Relaxed structures: P63/mmc BN(0001) on R-3m NaYS2(0001)

14 cells of BN(0001) on 6 of NaYS2(0001), with [5-4-10] along [1-100]; the film is strained by +3.6% and +3.6% in the plane and +0.4% along its normal. The learned potential PET-MAD placed the film on the substrate, for up to three pairs of terminations. DFT then relaxed up to 6 Å on each side of the interface, with the rest of the substrate held and the rest of the film rigid, and the same atoms of each slab alone.

The interface (84 B, 84 N, 18 Na, 36 S and 18 Y atoms), relaxed in r2SCAN+rVV10:
240
Lattice="-5.9381 -3.4283 0 5.9381 -10.285 0 0 0 51.84" pbc="T T F"
Na 1.95 -10.302 6.777
Na -0.03 -6.873 6.777
Na -2.009 -3.445 6.777
S 1.964 -8.008 8.127
S -0.016 -4.58 8.127
S -1.995 -1.152 8.127
S 0.008 -11.421 8.188
S -1.971 -7.993 8.188
S -3.95 -4.564 8.188
Y 3.977 -9.134 9.639
Y 1.997 -5.706 9.639
Y 0.018 -2.277 9.639
Y -0.023 -9.155 9.705
Y -2.002 -5.727 9.705
Y -3.981 -2.298 9.705
S 2 -10.271 11.181
S 3.936 -6.869 11.182
S 0.021 -6.843 11.181
S -1.959 -3.414 11.181
S 1.956 -3.441 11.182
S -0.023 -0.012 11.182
Na 0 -11.428 12.958
Na -1.979 -8 12.958
Na 1.979 -8 12.958
Na -3.959 -4.571 12.958
Na 0 -4.571 12.958
Na -1.979 -1.143 12.958
S 0 -9.142 14.72
S 3.959 -9.142 14.72
S -1.979 -5.714 14.72
S 1.979 -5.714 14.72
S -3.959 -2.286 14.72
S 0 -2.286 14.72
Y 1.979 -10.285 16.236
Y 0 -6.857 16.236
Y 3.959 -6.857 16.236
Y -1.979 -3.428 16.236
Y 1.979 -3.428 16.236
Y 0 0 16.236
S 0 -11.428 17.751
S -1.979 -8 17.751
S 1.979 -8 17.751
S -3.959 -4.571 17.751
S 0 -4.571 17.751
S -1.979 -1.143 17.751
Na 0 -9.142 19.513
Na 3.959 -9.142 19.513
Na -1.979 -5.714 19.513
Na 1.979 -5.714 19.513
Na -3.959 -2.286 19.513
Na 0 -2.286 19.513
S 0.012 -13.704 21.291
S -1.965 -10.281 21.289
S 1.963 -10.296 21.299
S -0.013 -6.867 21.294
S -3.944 -6.847 21.283
S -1.994 -3.434 21.295
Y -0.025 -11.443 22.829
Y 3.979 -11.414 22.792
Y -2.002 -8.013 22.817
Y 2.002 -7.989 22.789
Y -3.981 -4.582 22.821
Y 0.024 -4.557 22.78
S -0.005 -9.145 24.34
S 3.957 -9.143 24.317
S -1.982 -5.715 24.333
S 1.985 -5.708 24.304
S -3.959 -2.287 24.346
S 0.01 -2.284 24.306
Na 0.02 -6.839 25.627
Na -1.939 -3.419 25.643
Na 1.985 -10.276 25.672
B -0.607 -12.23 28.209
N 0.53 -11.246 28.218
N 3.069 -10.754 28.215
N 5.615 -10.27 28.223
B 0.235 -9.779 28.234
N -1.171 -9.289 28.244
B 2.798 -9.278 28.248
N 1.377 -8.8 28.235
N 3.921 -8.307 28.247
B -1.462 -7.825 28.233
N -2.866 -7.329 28.231
N -0.319 -6.837 28.214
B 3.637 -6.839 28.23
N 2.222 -6.35 28.245
B -3.154 -5.864 28.225
N -4.563 -5.373 28.232
B -0.605 -5.36 28.244
B 1.944 -4.88 28.217
N 0.527 -4.393 28.224
B -4.849 -3.906 28.226
B 0.25 -2.922 28.216
N -1.172 -2.436 28.229
B -1.448 -0.96 28.213
B 1.938 -11.743 28.25
B 1.103 -7.328 28.256
N -2.02 -4.877 28.254
B -2.305 -3.411 28.302
N -3.712 -2.924 28.269
N -0.609 -12.242 31.504
N 1.933 -11.751 31.503
B 0.519 -11.26 31.505
B 3.066 -10.773 31.503
B 5.612 -10.282 31.499
N 0.238 -9.791 31.501
B -1.177 -9.304 31.5
N 2.785 -9.303 31.504
B 1.37 -8.813 31.503
B 3.916 -8.322 31.506
N -1.458 -7.834 31.504
B -2.871 -7.343 31.5
N 1.087 -7.343 31.501
B -0.328 -6.854 31.506
N 3.629 -6.853 31.505
B 2.217 -6.362 31.501
N -3.156 -5.875 31.501
B -4.569 -5.385 31.505
N -0.61 -5.384 31.502
B -2.025 -4.897 31.505
N 1.936 -4.893 31.502
B 0.523 -4.406 31.503
N -4.851 -3.916 31.505
N -2.307 -3.426 31.502
B -3.722 -2.936 31.504
N 0.239 -2.937 31.504
B -1.175 -2.447 31.5
N -1.458 -0.977 31.501
B -0.603 -12.23 34.762
B 1.942 -11.74 34.762
N 0.528 -11.25 34.762
N 3.073 -10.76 34.762
N 5.618 -10.271 34.762
B 0.245 -9.781 34.762
N -1.169 -9.291 34.762
B 2.79 -9.291 34.762
N 1.376 -8.801 34.762
N 3.921 -8.312 34.762
B -1.451 -7.822 34.762
N -2.865 -7.332 34.762
B 1.093 -7.332 34.762
N -0.32 -6.842 34.762
B 3.638 -6.842 34.762
N 2.224 -6.353 34.762
B -3.148 -5.863 34.762
N -4.562 -5.373 34.762
B -0.603 -5.373 34.762
N -2.017 -4.883 34.762
B 1.942 -4.883 34.762
N 0.528 -4.394 34.762
B -4.845 -3.904 34.762
B -2.3 -3.414 34.762
N -3.713 -2.924 34.762
B 0.245 -2.924 34.762
N -1.169 -2.434 34.762
B -1.451 -0.965 34.762
N -0.603 -12.23 38.01
N 1.942 -11.74 38.01
B 0.528 -11.25 38.01
B 3.073 -10.76 38.01
B 5.618 -10.271 38.01
N 0.245 -9.781 38.01
B -1.169 -9.291 38.01
N 2.79 -9.291 38.01
B 1.376 -8.801 38.01
B 3.921 -8.312 38.01
N -1.451 -7.822 38.01
B -2.865 -7.332 38.01
N 1.093 -7.332 38.01
B -0.32 -6.842 38.01
N 3.638 -6.842 38.01
B 2.224 -6.353 38.01
N -3.148 -5.863 38.01
B -4.562 -5.373 38.01
N -0.603 -5.373 38.01
B -2.017 -4.883 38.01
N 1.942 -4.883 38.01
B 0.528 -4.394 38.01
N -4.845 -3.904 38.01
N -2.3 -3.414 38.01
B -3.713 -2.924 38.01
N 0.245 -2.924 38.01
B -1.169 -2.434 38.01
N -1.451 -0.965 38.01
B -0.604 -12.234 41.42
B 1.941 -11.744 41.42
N 0.527 -11.254 41.42
N 3.072 -10.765 41.42
N 5.617 -10.275 41.42
B 0.244 -9.785 41.42
N -1.17 -9.295 41.42
B 2.789 -9.295 41.42
N 1.375 -8.806 41.42
N 3.92 -8.316 41.42
B -1.452 -7.826 41.42
N -2.866 -7.336 41.42
B 1.093 -7.336 41.42
N -0.321 -6.846 41.42
B 3.638 -6.846 41.42
N 2.223 -6.357 41.42
B -3.149 -5.867 41.42
N -4.563 -5.377 41.42
B -0.604 -5.377 41.42
N -2.018 -4.887 41.42
B 1.941 -4.887 41.42
N 0.527 -4.398 41.42
B -4.845 -3.908 41.42
B -2.301 -3.418 41.42
N -3.715 -2.928 41.42
B 0.244 -2.928 41.42
N -1.17 -2.439 41.42
B -1.452 -0.969 41.42
N -0.592 -12.228 44.824
N 1.953 -11.738 44.824
B 0.539 -11.248 44.822
B 3.084 -10.759 44.822
B 5.629 -10.269 44.822
N 0.256 -9.779 44.824
B -1.157 -9.289 44.822
N 2.801 -9.289 44.824
B 1.387 -8.799 44.822
B 3.932 -8.31 44.822
N -1.441 -7.82 44.824
B -2.854 -7.33 44.822
N 1.104 -7.33 44.824
B -0.309 -6.84 44.822
N 3.649 -6.84 44.824
B 2.236 -6.351 44.822
N -3.137 -5.861 44.824
B -4.551 -5.371 44.822
N -0.592 -5.371 44.824
B -2.006 -4.881 44.822
N 1.953 -4.881 44.824
B 0.539 -4.391 44.822
N -4.834 -3.902 44.824
N -2.289 -3.412 44.824
B -3.702 -2.922 44.822
N 0.256 -2.922 44.824
B -1.157 -2.433 44.822
N -1.441 -0.963 44.824

The strained slab of P63/mmc BN(0001) alone (84 B and 84 N atoms), relaxed in r2SCAN+rVV10:
168
Lattice="-5.9381 -3.4283 0 5.9381 -10.285 0 0 0 30.24" pbc="T T F"
B -0.606 -12.24 6.689
B 1.939 -11.75 6.689
N 0.525 -11.26 6.687
N 3.07 -10.77 6.687
N 5.614 -10.28 6.687
B 0.242 -9.791 6.689
N -1.172 -9.301 6.687
B 2.788 -9.301 6.689
N 1.373 -8.811 6.687
N 3.918 -8.321 6.687
B -1.454 -7.832 6.689
N -2.869 -7.342 6.687
B 1.091 -7.342 6.689
N -0.324 -6.852 6.687
B 3.636 -6.852 6.689
N 2.221 -6.363 6.687
B -3.151 -5.873 6.689
N -4.565 -5.383 6.687
B -0.606 -5.383 6.689
N -2.02 -4.893 6.687
B 1.939 -4.893 6.689
N 0.525 -4.403 6.687
B -4.847 -3.913 6.689
B -2.303 -3.424 6.689
N -3.717 -2.934 6.687
B 0.243 -2.934 6.689
N -1.172 -2.445 6.687
B -1.454 -0.975 6.689
N -0.611 -12.24 10.077
N 1.934 -11.75 10.077
B 0.52 -11.261 10.077
B 3.065 -10.77 10.077
B 5.61 -10.281 10.077
N 0.238 -9.791 10.077
B -1.176 -9.301 10.077
N 2.782 -9.301 10.077
B 1.369 -8.812 10.077
B 3.914 -8.322 10.077
N -1.459 -7.832 10.077
B -2.873 -7.342 10.077
N 1.086 -7.342 10.077
B -0.328 -6.852 10.077
N 3.631 -6.852 10.077
B 2.217 -6.363 10.077
N -3.156 -5.873 10.077
B -4.569 -5.383 10.077
N -0.611 -5.383 10.077
B -2.025 -4.894 10.077
N 1.934 -4.894 10.077
B 0.52 -4.404 10.077
N -4.852 -3.914 10.077
N -2.307 -3.424 10.077
B -3.721 -2.934 10.077
N 0.237 -2.934 10.077
B -1.176 -2.445 10.077
N -1.459 -0.976 10.077
B -0.618 -12.238 13.491
B 1.926 -11.749 13.491
N 0.513 -11.259 13.491
N 3.058 -10.769 13.491
N 5.602 -10.279 13.491
B 0.23 -9.79 13.491
N -1.184 -9.3 13.491
B 2.775 -9.3 13.491
N 1.361 -8.81 13.491
N 3.906 -8.32 13.491
B -1.467 -7.83 13.491
N -2.881 -7.341 13.491
B 1.078 -7.341 13.491
N -0.336 -6.851 13.491
B 3.623 -6.851 13.491
N 2.209 -6.361 13.491
B -3.163 -5.871 13.491
N -4.577 -5.382 13.491
B -0.618 -5.382 13.491
N -2.032 -4.892 13.491
B 1.926 -4.892 13.491
N 0.513 -4.402 13.491
B -4.86 -3.912 13.491
B -2.315 -3.423 13.491
N -3.729 -2.933 13.491
B 0.23 -2.933 13.491
N -1.184 -2.443 13.491
B -1.467 -0.974 13.491
N -0.618 -12.238 16.739
N 1.926 -11.749 16.739
B 0.513 -11.259 16.739
B 3.058 -10.769 16.739
B 5.602 -10.279 16.739
N 0.23 -9.79 16.739
B -1.184 -9.3 16.739
N 2.775 -9.3 16.739
B 1.361 -8.81 16.739
B 3.906 -8.32 16.739
N -1.467 -7.83 16.739
B -2.881 -7.341 16.739
N 1.078 -7.341 16.739
B -0.336 -6.851 16.739
N 3.623 -6.851 16.739
B 2.209 -6.361 16.739
N -3.163 -5.871 16.739
B -4.577 -5.382 16.739
N -0.618 -5.382 16.739
B -2.032 -4.892 16.739
N 1.926 -4.892 16.739
B 0.513 -4.402 16.739
N -4.86 -3.912 16.739
N -2.315 -3.423 16.739
B -3.729 -2.933 16.739
N 0.23 -2.933 16.739
B -1.184 -2.443 16.739
N -1.467 -0.974 16.739
B -0.619 -12.242 20.149
B 1.926 -11.752 20.149
N 0.512 -11.263 20.149
N 3.057 -10.773 20.149
N 5.601 -10.283 20.149
B 0.229 -9.793 20.149
N -1.185 -9.304 20.149
B 2.774 -9.304 20.149
N 1.36 -8.814 20.149
N 3.905 -8.324 20.149
B -1.468 -7.834 20.149
N -2.882 -7.345 20.149
B 1.077 -7.345 20.149
N -0.337 -6.855 20.149
B 3.622 -6.855 20.149
N 2.208 -6.365 20.149
B -3.164 -5.875 20.149
N -4.578 -5.386 20.149
B -0.619 -5.386 20.149
N -2.033 -4.896 20.149
B 1.926 -4.896 20.149
N 0.512 -4.406 20.149
B -4.861 -3.916 20.149
B -2.316 -3.426 20.149
N -3.73 -2.937 20.149
B 0.229 -2.937 20.149
N -1.185 -2.447 20.149
B -1.468 -0.978 20.149
N -0.608 -12.236 23.553
N 1.937 -11.747 23.553
B 0.524 -11.257 23.552
B 3.069 -10.767 23.552
B 5.614 -10.277 23.552
N 0.241 -9.787 23.553
B -1.173 -9.298 23.552
N 2.786 -9.298 23.553
B 1.372 -8.808 23.552
B 3.917 -8.318 23.552
N -1.456 -7.828 23.553
B -2.869 -7.339 23.552
N 1.089 -7.339 23.553
B -0.325 -6.849 23.552
N 3.634 -6.849 23.553
B 2.22 -6.359 23.552
N -3.152 -5.869 23.553
B -4.566 -5.38 23.552
N -0.608 -5.38 23.553
B -2.021 -4.89 23.552
N 1.937 -4.89 23.553
B 0.524 -4.4 23.552
N -4.849 -3.91 23.553
N -2.304 -3.421 23.553
B -3.718 -2.931 23.552
N 0.241 -2.931 23.553
B -1.173 -2.441 23.552
N -1.456 -0.972 23.553
